Relaxed structures from a DFT study of these cases:
- an O vacancy with added NH near the interface of amorphous Al2O3 on amorphous InGaZnO4
- an O vacancy near the interface of amorphous Al2O3 on amorphous InGaZnO4

They can include metastable forms and reference structures, such as a clean host or a free molecule. Learned potentials proposed many of the starting structures, and made any amorphous part.

A periodic cell (Al52Ga20HIn20NO157Zn20), relaxed in r2SCAN:
271
Lattice="11 0 0 0 11 0 0 0 25.6374" pbc="T T T"
O 7.615 9.5 0.148
O 0.293 9.905 0.234
Ga 8.312 3.734 0.301
In 2.575 3.92 0.49
Zn 6.954 0.243 0.663
Zn 3.57 0.513 0.671
N 5.784 7.23 0.754
In 9.418 9.073 1.036
Ga 5.697 5.278 1.087
O 8.976 5.311 1.086
In 3.591 7.488 1.062
O 1.406 7.699 1.119
O 5.869 3.224 1.179
In 10.957 6.128 1.16
O 3.832 5.347 1.323
O 3.093 2.174 1.636
O 9.082 2.647 1.608
Zn 10.985 2.875 1.636
O 3.351 9.795 1.601
O 0.407 0.954 1.734
H 6.086 7.575 1.661
Zn 1.475 9.617 1.841
O 0.925 4.452 2.176
O 5.836 0.268 2.332
O 9.636 7.523 2.528
O 8.8 10.569 2.461
Ga 5.811 2.098 2.572
O 6.399 5.528 2.91
Zn 8.441 5.778 2.947
Ga 10.373 0.281 3.084
O 4.305 7.669 3.123
Ga 2.847 1.998 3.432
Zn 8.857 2.858 3.512
O 0.402 9.704 3.491
In 4.274 9.85 3.498
O 1.046 6.696 3.696
O 7.168 2.062 3.827
O 4.6 2.655 3.887
Zn 4.985 4.665 3.986
Ga 1.339 4.851 3.965
Ga 10.725 7.958 3.97
In 7.388 10.896 4.133
O 2.906 0.334 4.156
O 9.343 4.538 4.26
Zn 2.86 7.101 4.275
O 1.633 2.982 4.355
In 6.017 7.286 4.387
O 6.041 9.358 4.443
O 10.106 1.444 4.484
O 3.202 5.168 4.568
Zn 1.596 10.168 5.035
O 7.923 6.881 5.056
O 2.951 8.812 5.143
Ga 5.705 2.393 5.51
O 8.77 10.044 5.495
O 6.164 4.2 5.553
Zn 0.119 2.931 5.655
O 10.656 8.098 5.771
O 6.566 0.854 5.937
O 0.844 4.885 5.888
In 8.28 4.964 5.98
O 5.025 6.795 6.179
In 2.785 4.024 6.38
In 9.763 0.534 6.499
O 4.126 2.302 6.585
In 8.68 8.225 6.628
Zn 0.286 6.508 6.738
O 0.82 10.729 6.727
O 9.7 2.623 7.016
In 3.84 8.27 6.966
Zn 2.724 0.905 7.1
O 1.479 2.503 7.171
O 4.126 10.372 7.324
Zn 5.64 5.355 7.396
O 9.415 6.272 7.406
O 1.729 7.659 7.621
In 6.336 10.801 7.676
O 7.423 4.421 7.813
O 7.026 8.793 7.806
Ga 0.795 9.274 7.893
O 3.976 4.483 8.036
O 8.418 0.399 8.153
In 8.072 2.539 8.517
O 6.057 1.864 8.636
Ga 4.388 2.692 8.553
O 10.093 9.016 8.602
In 0.237 3.033 8.794
Zn 8.541 5.497 9.04
O 3.308 1.151 9.118
O 4.175 8.307 9.073
Ga 3.856 10.202 9.237
O 5.911 6.09 9.276
O 1.928 9.743 9.347
O 10.926 1.091 9.507
O 9.437 3.789 9.647
Zn 2.232 7.586 9.595
In 6.292 8.125 9.658
O 5.681 10.379 9.819
O 1.686 3.875 10.004
In 9.332 10.926 10.013
Zn 1.62 0.503 10.102
Ga 9.973 7.885 10.126
O 8.305 7.053 10.225
Ga 4.678 5.261 10.34
O 4.533 3.394 10.382
O 0.471 6.903 10.375
Zn 6.087 1.265 10.548
O 8.041 1.51 10.585
O 3.186 6.383 10.765
Ga 2.874 2.982 11.188
O 9.751 9.353 11.29
In 1.201 5.304 11.592
O 2.17 1.375 11.685
In 9.186 2.84 11.722
O 3.393 9.35 11.798
O 5.429 5.909 12.014
Zn 7.521 6.269 11.966
Ga 4.224 7.491 11.96
O 5.902 8.463 11.951
O 5.206 1.208 12.232
O 10.957 3.658 12.256
O 8.117 4.527 12.385
Zn 5.016 10.309 12.364
O 2.836 4.21 12.532
O 10.111 1.039 12.728
Ga 0.93 1.251 13.021
Ga 9.803 8.932 13.095
O 8.312 7.738 13.209
Ga 2.299 9.114 13.298
Zn 4.351 4.874 13.423
O 0.555 8.271 13.395
O 3.26 7.354 13.493
O 0.596 5.604 13.631
Ga 5.933 2.022 13.671
O 7.788 2.171 13.742
Ga 6.701 8.428 13.756
O 1.537 10.742 13.889
O 5.876 3.826 14.011
Al 0.07 3.985 14.047
Al 7.753 4.05 14.044
O 6.265 10.184 14.046
O 0.985 2.492 14.327
Al 0.664 6.982 14.629
O 9.5 9.928 14.589
In 9.319 1.062 14.765
O 9.442 3.791 14.827
O 7.477 5.574 15.022
O 3.138 9.239 15.085
O 5.749 7.603 15.209
O 4.137 5.696 15.326
Al 3.659 7.511 15.307
O 5.327 1.441 15.362
O 10.225 7.236 15.597
Al 1.965 10.44 15.625
O 1.989 6.78 15.731
Al 6.198 10.923 15.651
O 3.084 3.401 15.812
Al 5.838 5.688 15.81
Al 8.662 6.487 16.025
Al 1.421 2.517 16.067
O 0.678 4.263 16.064
Al 2.463 5.05 16.065
Al 9.848 8.973 16.061
O 7.839 0.308 16.204
O 2.263 0.996 16.295
O 8.201 8.238 16.345
Al 4.61 2.759 16.392
O 0.491 9.664 16.354
O 10.544 1.867 16.465
Al 9.832 3.571 16.65
O 5.756 4.1 16.762
O 5.548 9.748 16.78
Al 6.527 8.213 16.918
O 8.085 2.808 17.225
O 8.942 5.145 17.178
O 3.975 7.664 17.278
O 6.657 6.386 17.356
Al 7.292 4.325 17.608
O 2.748 10.166 17.691
Al 7.911 1.151 17.757
O 2.535 5.21 17.838
Al 4.207 9.31 17.833
O 4.309 1.938 17.913
O 1.554 2.581 18.046
Al 2.65 1.056 18.129
Al 1.005 9.585 18.065
Al 2.747 6.875 18.316
O 10.332 3.514 18.483
O 10.197 9.094 18.531
O 6.496 0.538 18.631
Al 10.897 1.789 18.62
Al 1.171 4.305 18.627
O 1.389 7.95 18.552
O 9.334 0.814 18.741
O 6.756 8.5 18.699
O 0.882 0.205 18.817
O 0.135 5.748 18.88
Al 7.219 6.787 19.133
Al 9.473 5.046 19.198
O 7.482 4.742 19.319
O 8.957 6.835 19.318
Al 10.71 7.439 19.26
Al 5.13 1.521 19.454
O 4.564 9.351 19.62
Al 9.495 10.301 19.636
Al 6.397 9.972 19.774
O 3.346 0.9 19.875
O 3.476 6.737 19.927
O 1.9 4.242 20.333
O 5.965 6.393 20.34
O 0.461 1.919 20.431
O 5.993 2.813 20.441
O 8.008 10.18 20.491
Al 0.991 0.202 20.703
Al 4.858 7.771 20.718
Al 6.174 4.631 20.776
O 2.089 9.759 20.846
O 5.581 0.36 20.863
O 9.787 4.705 20.928
Al 3.774 10.489 20.93
Al 2.967 5.479 21.049
O 0.121 7.478 20.989
O 10.463 10.368 21.065
O 6.216 8.785 21.437
Al 1.315 2.997 21.463
O 4.4 4.601 21.658
Al 6.616 1.667 21.798
Al 0.075 5.777 21.794
Al 1.677 8.171 21.763
O 3.634 8.212 21.999
O 1.838 6.277 22.145
Al 7.607 9.62 22.118
O 8.281 2.347 22.233
O 7.203 4.857 22.288
Al 8.892 4.193 22.38
O 1.014 0.474 22.519
O 2.709 2.457 22.488
O 0.453 3.969 22.627
O 3.879 10.938 22.741
Al 4.157 3.368 22.912
Al 10.622 10.245 22.856
O 7.016 0.118 22.984
O 9.078 9.082 22.969
O 5.62 2.385 23.113
O 9.814 5.932 23.076
Al 2.481 0.855 23.299
O 0.773 8.855 23.262
Al 4.16 7.933 23.634
Al 6.606 5.744 23.712
O 5.069 6.479 23.734
Al 9.316 7.464 23.733
Al 5.37 10.866 23.716
Al 8.713 1.711 23.853
O 7.617 7.159 24.135
O 10.016 0.528 24.173
O 9.33 3.533 24.194
O 5.388 9.155 24.193
Al 0.114 3.929 24.322
O 4.074 3.473 24.678
O 2.836 8.073 24.753
O 2.162 0.528 24.959
Al 5.737 2.659 25.014
Al 1.057 8.393 25.003
O 6.709 4.559 25.066
Al 6.596 8.241 25.111
O 5.209 0.819 25.22
O 7.52 1.942 25.169
O 1.006 5.141 25.209
O 10.283 7.656 25.216
O 0.6 2.571 25.341
Al 0.456 0.736 25.499

A periodic cell (Al52Ga20HIn20NO157Zn20, charge +1, net moment 1 μB), relaxed in r2SCAN:
271
Lattice="11 0 0 0 11 0 0 0 25.6374" pbc="T T T"
O 7.711 9.587 0.11
O 0.3 9.926 0.244
Ga 8.364 3.724 0.294
In 2.538 3.886 0.476
Zn 6.95 0.256 0.672
Zn 3.572 0.484 0.676
N 5.725 7.567 0.78
Ga 5.615 4.904 1.127
O 9.036 5.291 1.079
In 10.985 6.13 1.143
In 3.547 7.514 1.096
O 1.403 7.715 1.122
In 9.454 9.089 1.086
O 5.786 3.032 1.161
O 3.855 5.374 1.232
O 3.08 2.16 1.63
O 9.055 2.623 1.618
H 6.165 7.171 1.611
O 3.349 9.767 1.617
Zn 10.961 2.874 1.671
O 0.388 0.954 1.756
Zn 1.476 9.659 1.852
O 0.956 4.441 2.155
O 5.775 0.194 2.272
O 9.673 7.5 2.526
Ga 5.792 1.979 2.62
O 8.828 10.522 2.568
O 6.399 5.479 2.756
Zn 8.47 5.754 2.931
O 4.4 7.656 3.138
Ga 10.402 0.278 3.152
Ga 2.86 1.988 3.432
Zn 8.854 2.805 3.542
O 0.433 9.691 3.508
In 4.334 9.86 3.49
O 1.127 6.688 3.665
O 7.172 1.971 3.827
O 4.617 2.647 3.895
Zn 5.048 4.679 4.022
Ga 1.366 4.838 3.952
Ga 10.783 7.923 3.958
O 2.935 0.319 4.142
O 9.327 4.508 4.238
O 1.638 2.967 4.338
Zn 2.931 7.083 4.307
In 7.516 10.888 4.305
O 10.088 1.428 4.543
O 3.24 5.145 4.544
In 6.062 7.357 4.459
O 6.082 9.42 4.51
O 7.955 6.868 5.029
Zn 1.645 10.135 5.035
O 3.026 8.8 5.142
Ga 5.725 2.375 5.541
O 6.22 4.177 5.519
Zn 0.115 2.867 5.643
O 10.701 8.048 5.747
O 8.854 10.075 5.696
O 0.848 4.859 5.855
O 6.668 0.908 6.048
In 8.307 4.949 5.98
O 5.039 6.767 6.186
In 2.784 3.999 6.356
O 4.128 2.283 6.567
Zn 0.328 6.478 6.736
In 8.76 8.206 6.703
O 0.914 10.696 6.744
In 9.853 0.498 6.802
In 3.896 8.272 6.992
Zn 2.745 0.873 7.097
O 9.704 2.619 7.067
O 1.481 2.491 7.161
Zn 5.65 5.353 7.431
O 9.445 6.219 7.385
O 4.182 10.36 7.358
O 1.803 7.608 7.606
O 7.418 4.43 7.811
O 7.018 8.761 7.8
In 6.398 10.8 7.763
Ga 0.856 9.213 7.88
O 3.973 4.473 8.008
O 8.428 0.391 8.395
In 8.046 2.554 8.547
Ga 4.365 2.692 8.542
O 10.143 8.884 8.473
O 6.031 1.881 8.647
In 0.236 3.065 8.776
Zn 8.535 5.523 9.035
O 3.304 1.149 9.101
O 4.202 8.292 9.104
O 10.912 1.051 9.334
O 5.92 6.076 9.308
O 1.946 9.72 9.35
Ga 3.87 10.186 9.268
Zn 2.243 7.559 9.599
O 9.448 3.837 9.651
In 6.313 8.125 9.671
O 5.673 10.396 9.887
Zn 1.603 0.521 10.011
O 1.66 3.907 10.011
Ga 9.979 7.931 10.084
O 8.31 7.081 10.217
In 9.361 0.198 10.411
O 4.506 3.395 10.387
Ga 4.685 5.26 10.373
O 0.468 6.93 10.387
Zn 5.999 1.357 10.564
O 7.929 1.724 10.659
O 3.181 6.367 10.787
Ga 2.843 3.004 11.187
O 9.742 9.362 11.276
O 2.124 1.386 11.618
In 1.19 5.335 11.613
In 9.147 3.035 11.711
O 3.411 9.348 11.786
O 5.411 5.905 12.043
Zn 7.495 6.362 11.976
Ga 4.222 7.492 11.972
O 5.917 8.443 11.979
O 5.175 1.219 12.267
O 10.971 3.653 12.293
Zn 5.046 10.31 12.329
O 10.071 1.002 12.447
O 8.111 4.649 12.453
O 2.798 4.191 12.569
Ga 0.867 1.252 12.924
Ga 9.805 8.943 13.086
O 8.312 7.777 13.243
Ga 2.291 9.127 13.269
Zn 4.336 4.856 13.436
O 0.545 8.287 13.393
O 3.236 7.37 13.493
O 0.547 5.626 13.633
Ga 5.952 2.019 13.683
O 7.819 2.202 13.74
Ga 6.695 8.454 13.794
O 1.499 10.76 13.822
O 5.875 3.822 14.021
Al 0.044 4.003 14.091
Al 7.727 4.096 14.082
O 6.271 10.213 14.058
O 0.761 2.37 14.345
Al 0.64 7.005 14.631
O 9.515 9.998 14.561
In 9.328 1.113 14.77
O 9.403 3.828 14.864
O 7.444 5.611 15.058
O 3.097 9.265 15.072
O 5.72 7.629 15.23
O 4.113 5.712 15.322
Al 3.626 7.535 15.305
O 5.336 1.465 15.377
O 10.204 7.281 15.601
Al 1.913 10.472 15.561
O 1.964 6.792 15.731
Al 6.198 10.946 15.667
O 3.051 3.396 15.764
Al 5.804 5.731 15.836
O 0.671 4.263 15.989
Al 2.445 5.056 16.045
Al 8.647 6.524 16.035
Al 9.822 9.023 16.05
Al 1.377 2.515 16.057
O 7.842 0.341 16.213
O 2.228 1.002 16.279
O 8.172 8.281 16.331
O 0.47 9.702 16.338
Al 4.589 2.786 16.378
O 10.499 1.893 16.52
Al 9.777 3.593 16.68
O 5.719 4.137 16.776
O 5.533 9.774 16.793
Al 6.507 8.24 16.931
O 8.05 2.857 17.249
O 8.927 5.187 17.201
O 3.949 7.688 17.273
O 6.636 6.413 17.384
Al 7.254 4.378 17.629
O 2.736 10.2 17.718
Al 7.895 1.19 17.764
O 2.505 5.217 17.821
Al 4.184 9.333 17.833
O 4.279 1.97 17.901
O 1.534 2.602 18.03
Al 0.996 9.611 18.046
Al 2.63 1.075 18.115
Al 2.721 6.886 18.305
O 10.325 3.552 18.492
O 1.373 7.975 18.542
O 10.184 9.122 18.515
O 6.473 0.58 18.63
Al 10.876 1.813 18.614
Al 1.168 4.317 18.654
O 6.738 8.526 18.71
O 0.854 0.222 18.817
O 9.309 0.855 18.759
O 0.14 5.77 18.922
Al 9.462 5.082 19.205
Al 7.211 6.82 19.155
O 7.464 4.784 19.345
O 8.951 6.871 19.322
Al 10.703 7.473 19.263
Al 5.105 1.567 19.444
O 4.55 9.381 19.626
Al 9.495 10.331 19.624
Al 6.382 10.009 19.766
O 3.325 0.942 19.872
O 3.468 6.749 19.913
O 1.924 4.242 20.341
O 0.455 1.94 20.426
O 5.963 2.862 20.449
O 5.965 6.432 20.38
O 8.001 10.204 20.468
Al 0.98 0.218 20.697
Al 4.843 7.804 20.713
Al 6.167 4.675 20.813
O 5.57 0.401 20.86
O 9.751 4.744 20.938
O 2.091 9.771 20.856
Al 3.756 10.533 20.907
O 0.103 7.514 20.997
Al 2.961 5.506 21.056
O 10.45 10.385 21.065
O 6.202 8.83 21.441
Al 1.311 3.006 21.469
O 4.398 4.657 21.715
Al 6.615 1.701 21.766
Al 0.05 5.804 21.787
Al 1.669 8.182 21.769
O 3.634 8.16 22.024
O 1.809 6.286 22.139
Al 7.621 9.643 22.089
O 8.267 2.384 22.219
Al 8.882 4.216 22.395
O 7.177 4.88 22.366
O 1.007 0.493 22.514
O 2.702 2.476 22.51
O 0.422 3.97 22.617
O 3.86 10.94 22.718
Al 4.152 3.382 22.923
Al 10.62 10.261 22.853
O 7.054 0.154 22.963
O 9.067 9.085 22.965
O 5.598 2.358 23.104
O 9.809 5.945 23.095
Al 2.473 0.861 23.3
O 0.769 8.874 23.268
Al 5.378 10.889 23.64
Al 9.335 7.483 23.75
Al 4.168 7.96 23.665
Al 8.679 1.684 23.821
Al 6.618 5.764 23.808
O 5.087 6.517 23.926
O 5.425 9.189 24.139
O 10.01 0.539 24.166
O 9.316 3.537 24.198
O 7.644 7.172 24.216
Al 0.104 3.938 24.314
O 4.099 3.466 24.696
O 2.847 8.127 24.775
O 2.156 0.55 24.965
Al 5.701 2.533 24.991
Al 1.06 8.425 25.008
O 7.5 1.946 25.148
Al 6.669 8.374 25.063
O 5.192 0.762 25.182
O 6.72 4.613 25.201
O 1.026 5.146 25.184
O 10.299 7.679 25.229
O 0.583 2.588 25.359
Al 0.447 0.753 25.509

A periodic cell (Al52Ga20HIn20NO157Zn20, charge +1, net moment 1 μB), relaxed in r2SCAN:
271
Lattice="11 0 0 0 11 0 0 0 25.6374" pbc="T T T"
O 7.619 9.514 0.173
O 0.246 9.932 0.226
Ga 8.323 3.707 0.31
In 2.567 3.941 0.482
Zn 6.886 0.244 0.617
Zn 3.603 0.523 0.683
N 6.049 7.152 0.823
Ga 5.728 5.193 1.136
O 8.922 5.306 1.104
In 10.896 6.113 1.127
In 3.367 7.489 1.135
O 1.282 7.739 1.135
In 9.411 9.073 1.101
O 5.859 3.218 1.205
O 3.868 5.439 1.23
O 3.096 2.21 1.622
O 9.113 2.641 1.618
O 3.332 9.742 1.556
Zn 0.015 2.861 1.673
H 5.931 7.568 1.748
O 0.434 0.931 1.764
Zn 1.456 9.764 1.821
O 5.656 0.28 2.173
O 0.939 4.473 2.159
Ga 5.812 2.05 2.582
O 9.676 7.481 2.557
O 8.855 10.516 2.579
O 6.417 5.508 2.951
Zn 8.477 5.753 3.005
O 4.401 7.668 3.022
Ga 10.424 0.277 3.162
Ga 2.877 1.992 3.42
In 4.371 9.871 3.415
Zn 8.852 2.792 3.532
O 0.46 9.694 3.514
O 1.195 6.71 3.683
O 7.184 1.925 3.801
O 4.631 2.627 3.908
Ga 1.384 4.852 3.948
Ga 10.832 7.923 3.952
O 2.947 0.3 4.07
Zn 5.066 4.628 4.083
O 1.651 2.968 4.326
O 9.345 4.474 4.272
Zn 3.009 7.075 4.318
O 6.174 9.357 4.299
In 7.572 10.873 4.33
In 6.11 7.299 4.402
O 10.093 1.424 4.545
O 3.256 5.136 4.55
Zn 1.707 10.114 5.018
O 7.989 6.85 5.097
O 3.123 8.806 5.114
Ga 5.701 2.316 5.549
Zn 0.093 2.875 5.617
O 6.231 4.104 5.59
O 10.732 8.045 5.747
O 8.886 10.084 5.747
O 0.85 4.85 5.84
O 6.601 0.817 6.014
In 8.336 4.92 6.019
O 5.065 6.753 6.14
In 2.771 3.97 6.343
O 4.099 2.245 6.566
Zn 0.353 6.469 6.728
In 8.783 8.189 6.709
O 0.964 10.674 6.729
In 9.902 0.491 6.866
In 3.944 8.257 6.989
Zn 2.727 0.85 7.112
O 1.454 2.478 7.148
O 9.686 2.619 7.066
Zn 5.657 5.327 7.415
O 9.493 6.205 7.413
O 4.192 10.341 7.373
O 1.843 7.593 7.588
O 7.025 8.748 7.806
In 6.403 10.786 7.785
O 7.439 4.446 7.852
Ga 0.882 9.186 7.858
O 3.97 4.456 7.985
O 8.416 0.391 8.407
Ga 4.356 2.68 8.53
O 10.165 8.884 8.463
O 6.028 1.877 8.626
In 8.043 2.558 8.559
In 0.237 3.062 8.769
O 3.296 1.141 9.102
Zn 8.579 5.519 9.056
O 4.212 8.277 9.11
O 10.904 1.02 9.269
O 5.902 6.069 9.294
O 1.948 9.704 9.346
Ga 3.868 10.169 9.278
Zn 2.253 7.541 9.589
O 9.466 3.822 9.666
In 6.321 8.106 9.673
O 5.666 10.398 9.906
Zn 1.589 0.506 9.995
O 1.662 3.896 10.008
Ga 9.991 7.932 10.075
O 8.319 7.079 10.221
In 9.358 0.202 10.409
O 4.508 3.384 10.376
Ga 4.687 5.25 10.374
O 0.473 6.92 10.377
Zn 5.987 1.371 10.558
O 7.918 1.731 10.66
O 3.179 6.354 10.79
Ga 2.845 2.99 11.18
O 9.744 9.361 11.266
O 2.107 1.377 11.6
In 1.193 5.325 11.61
In 9.146 3.029 11.721
O 3.413 9.345 11.779
O 5.411 5.899 12.041
Zn 7.5 6.364 11.984
Ga 4.221 7.487 11.97
O 5.919 8.435 11.98
O 5.17 1.22 12.266
O 10.974 3.646 12.298
Zn 5.056 10.308 12.305
O 10.074 0.999 12.408
O 8.115 4.651 12.456
O 2.801 4.173 12.566
Ga 0.861 1.25 12.918
Ga 9.804 8.947 13.076
O 8.311 7.784 13.244
Ga 2.292 9.13 13.264
Zn 4.336 4.847 13.436
O 0.543 8.29 13.387
O 3.234 7.373 13.491
O 0.548 5.623 13.629
Ga 5.956 2.012 13.681
O 7.825 2.199 13.738
Ga 6.692 8.458 13.796
O 1.497 10.761 13.818
O 5.877 3.816 14.016
Al 0.04 4.002 14.094
Al 7.723 4.098 14.083
O 6.269 10.217 14.058
O 0.731 2.353 14.351
O 9.515 10.009 14.549
Al 0.638 7.005 14.624
In 9.328 1.12 14.787
O 9.397 3.831 14.867
O 7.437 5.616 15.055
O 3.089 9.265 15.071
O 5.715 7.635 15.23
O 4.109 5.713 15.318
Al 3.62 7.537 15.305
O 5.337 1.468 15.378
O 10.198 7.285 15.591
Al 1.906 10.473 15.561
O 1.959 6.792 15.726
Al 6.194 10.947 15.669
O 3.045 3.396 15.76
Al 5.799 5.742 15.838
O 0.668 4.262 15.983
Al 2.442 5.057 16.045
Al 8.642 6.528 16.032
Al 9.816 9.027 16.034
Al 1.37 2.514 16.06
O 7.839 0.339 16.218
O 2.22 1.002 16.279
O 8.169 8.288 16.326
O 0.458 9.709 16.34
Al 4.584 2.788 16.378
O 10.491 1.895 16.53
Al 9.77 3.596 16.684
O 5.713 4.143 16.773
O 5.525 9.777 16.795
Al 6.506 8.25 16.935
O 8.043 2.857 17.248
O 8.92 5.191 17.197
O 3.941 7.689 17.274
O 6.633 6.424 17.381
Al 7.249 4.38 17.624
O 2.729 10.2 17.72
Al 7.888 1.191 17.769
O 2.5 5.222 17.821
Al 4.177 9.334 17.839
O 4.272 1.971 17.899
O 1.528 2.607 18.03
Al 0.984 9.617 18.049
Al 2.622 1.075 18.118
Al 2.712 6.891 18.308
O 10.318 3.556 18.492
O 1.362 7.979 18.537
O 10.178 9.129 18.531
O 6.465 0.58 18.63
Al 10.868 1.816 18.62
Al 1.161 4.322 18.655
O 6.739 8.538 18.713
O 0.851 0.23 18.818
O 9.3 0.857 18.769
O 0.132 5.776 18.912
Al 9.457 5.086 19.206
Al 7.203 6.828 19.155
O 7.455 4.79 19.336
O 8.943 6.872 19.326
Al 10.695 7.478 19.263
Al 5.098 1.57 19.444
O 4.546 9.382 19.634
Al 9.479 10.333 19.637
Al 6.372 10.02 19.77
O 3.318 0.944 19.874
O 3.447 6.767 19.922
O 1.912 4.251 20.341
O 0.451 1.944 20.43
O 5.953 2.864 20.439
O 5.947 6.441 20.367
O 7.985 10.203 20.485
Al 0.976 0.224 20.702
Al 4.828 7.809 20.733
Al 6.154 4.675 20.788
O 5.56 0.409 20.862
O 9.76 4.733 20.933
O 2.085 9.777 20.86
Al 3.754 10.541 20.917
O 0.098 7.514 20.997
Al 2.948 5.514 21.057
O 10.445 10.396 21.07
Al 1.31 3.009 21.471
O 6.176 8.831 21.479
O 4.387 4.669 21.704
Al 6.591 1.713 21.788
Al 0.049 5.801 21.789
Al 1.657 8.188 21.771
O 3.612 8.174 22.044
O 1.802 6.291 22.147
Al 7.596 9.653 22.109
O 8.257 2.376 22.229
O 7.181 4.887 22.307
Al 8.875 4.217 22.386
O 1.006 0.495 22.523
O 2.703 2.473 22.505
O 0.431 3.975 22.624
O 3.86 10.94 22.733
Al 4.141 3.4 22.921
Al 10.607 10.274 22.856
O 7.002 0.141 22.989
O 9.056 9.106 22.967
O 5.614 2.436 23.107
O 9.798 5.949 23.081
Al 2.472 0.866 23.313
O 0.75 8.874 23.273
Al 6.595 5.747 23.744
Al 9.306 7.489 23.719
Al 4.122 7.948 23.688
Al 5.351 10.875 23.694
Al 8.689 1.721 23.842
O 5.082 6.536 23.904
O 7.611 7.17 24.134
O 10.001 0.554 24.163
O 9.317 3.543 24.199
Al 0.103 3.926 24.319
O 5.342 9.18 24.271
O 4.07 3.508 24.688
O 2.787 8.061 24.8
O 2.157 0.534 24.976
Al 5.729 2.68 25.004
Al 0.99 8.421 25.015
O 6.701 4.551 25.084
Al 6.619 8.276 25.081
O 5.185 0.858 25.165
O 7.509 1.952 25.177
O 0.993 5.152 25.199
O 10.233 7.675 25.222
O 0.588 2.58 25.356
Al 0.441 0.753 25.495
